Relaxed crystal structures

RbNaTeCl6 (P312), relaxed in r2SCAN+rVV10:
{"group": "P312", "cell": {"a": 6.961, "c": 6.871}, "sites": [["Rb", "1a", 0, 0, 0], ["Na", "1d", "1/3", "2/3", 0.5], ["Te", "1f", "2/3", "1/3", 0.5], ["Cl", "6l", 0.3816, 0.0224, 0.7162]]}

RbSnCl3 (P21/m), relaxed in r2SCAN+rVV10:
{"group": "P2_1/m", "cell": {"a": 5.809, "b": 7.036, "c": 8.522, "beta": 115.33}, "sites": [["Rb", "2e", 0.3706, 0.25, 0.6971], ["Sn", "2e", 0.0271, 0.25, 0.1095], ["Cl", "2e", 0.4744, 0.25, 0.1246], ["Cl", "4f", 0.1428, -0.004, 0.3329]]}

RbKGe2Cl6 (P21/m), relaxed in r2SCAN+rVV10:
{"group": "P2_1/m", "cell": {"a": 11.381, "b": 6.828, "c": 8.235, "beta": 116.53}, "sites": [["Rb", "2e", 0.1934, 0.25, 0.7086], ["K", "2e", 0.6904, 0.25, 0.707], ["Ge", "2e", 0.0213, 0.25, 0.1165], ["Ge", "2e", 0.5185, 0.25, 0.1195], ["Cl", "2e", 0.2308, 0.25, 0.1316], ["Cl", "2e", 0.7264, 0.25, 0.126], ["Cl", "4f", 0.0701, -0.0009, 0.3255], ["Cl", "4f", 0.566, 0.0023, 0.3311]]}

RbKGe2Cl6 (P21/c), relaxed in r2SCAN+rVV10:
{"group": "P2_1/c", "cell": {"a": 11.383, "b": 6.802, "c": 16.406, "beta": 116.11}, "sites": [["Rb", "4e", 0.1927, 0.2396, 0.3546], ["K", "4e", 0.3112, 0.7338, 0.1468], ["Ge", "4e", 0.025, 0.2136, 0.5572], ["Ge", "4e", 0.4779, 0.7212, 0.9417], ["Cl", "4e", 0.0588, 0.0063, 0.1442], ["Cl", "4e", 0.0806, 0.508, 0.1768], ["Cl", "4e", 0.2356, 0.2212, 0.5674], ["Cl", "4e", 0.2692, 0.7373, 0.9359], ["Cl", "4e", 0.4222, 0.5033, 0.8211], ["Cl", "4e", 0.4475, 0.502, 0.3533]]}

RbGeBrCl2 (P21/m), relaxed in r2SCAN+rVV10:
{"group": "P2_1/m", "cell": {"a": 5.912, "b": 6.885, "c": 8.499, "beta": 117.5}, "sites": [["Rb", "2e", 0.3857, 0.25, 0.7008], ["Ge", "2e", 0.0316, 0.25, 0.1211], ["Br", "2e", 0.4651, 0.25, 0.1354], ["Cl", "4f", 0.1278, 0.001, 0.3244]]}

RbTlZrCl6 (F-43m), relaxed in r2SCAN:
{"group": "F-43m", "cell": {"a": 10.137}, "sites": [["Rb", "4c", 0.25, 0.25, 0.25], ["Tl", "4d", 0.75, 0.75, 0.75], ["Zr", "4a", 0, 0, 0], ["Cl", "24f", 0.2437, 0, 0]]}

Rb2KGe3Cl9 (P21/m), relaxed in r2SCAN+rVV10:
{"group": "P2_1/m", "cell": {"a": 17.129, "b": 6.844, "c": 8.257, "beta": 116.29}, "sites": [["Rb", "2e", 0.1314, 0.25, 0.7108], ["K", "2e", 0.461, 0.25, 0.7046], ["Rb", "2e", 0.7935, 0.25, 0.7098], ["Ge", "2e", 0.0143, 0.25, 0.1189], ["Ge", "2e", 0.349, 0.25, 0.1195], ["Ge", "2e", 0.6768, 0.25, 0.1163], ["Cl", "2e", 0.154, 0.25, 0.1344], ["Cl", "2e", 0.4848, 0.25, 0.1187], ["Cl", "2e", 0.8173, 0.25, 0.1348], ["Cl", "4f", 0.0446, 0.0009, 0.327], ["Cl", "4f", 0.3835, 0.0022, 0.3307], ["Cl", "4f", 0.7061, 0.0006, 0.3244]]}

Rb2KGe3Cl9 (P-1), relaxed in r2SCAN+rVV10:
{"group": "P-1", "cell": {"a": 5.721, "b": 6.831, "c": 24.745, "alpha": 89.92, "beta": 116.41, "gamma": 89.9}, "sites": [["Ge", "2i", 0.0491, 0.2815, 0.0397], ["Cl", "2i", 0.4671, 0.268, 0.0455], ["Cl", "2i", 0.1155, 0.0078, 0.0998], ["Cl", "2i", 0.1559, 0.5031, 0.1178], ["Rb", "2i", 0.3935, 0.2345, 0.2395], ["Ge", "2i", 0.0524, 0.2255, 0.3758], ["Cl", "2i", 0.4709, 0.2301, 0.3817], ["Cl", "2i", 0.1327, 0.4886, 0.4408], ["Cl", "2i", 0.1494, 0.9874, 0.449], ["K", "2i", 0.3762, 0.2568, 0.5667], ["Ge", "2i", 0.0291, 0.2449, 0.7016], ["Cl", "2i", 0.4421, 0.2496, 0.7038], ["Cl", "2i", 0.1159, 0.5037, 0.7673], ["Cl", "2i", 0.1366, 1.0083, 0.7765], ["Rb", "2i", 0.3836, 0.253, 0.9024]]}

Rb2KGe3Cl9 (P3c1), relaxed in r2SCAN+rVV10:
{"group": "P3c1", "cell": {"a": 7.859, "c": 16.409}, "sites": [["K", "2a", 0, 0, 0.265], ["Rb", "2b", "1/3", "2/3", 0.9447], ["Rb", "2c", "2/3", "1/3", 0.6052], ["Ge", "2a", 0, 0, 0.018], ["Ge", "2b", "1/3", "2/3", 0.6908], ["Ge", "2c", "2/3", "1/3", 0.3511], ["Cl", "6d", 0.5676, -0.0645, 0.2685], ["Cl", "6d", 0.2201, 0.2765, 0.5969], ["Cl", "6d", 0.8868, 0.6097, 0.9289]]}
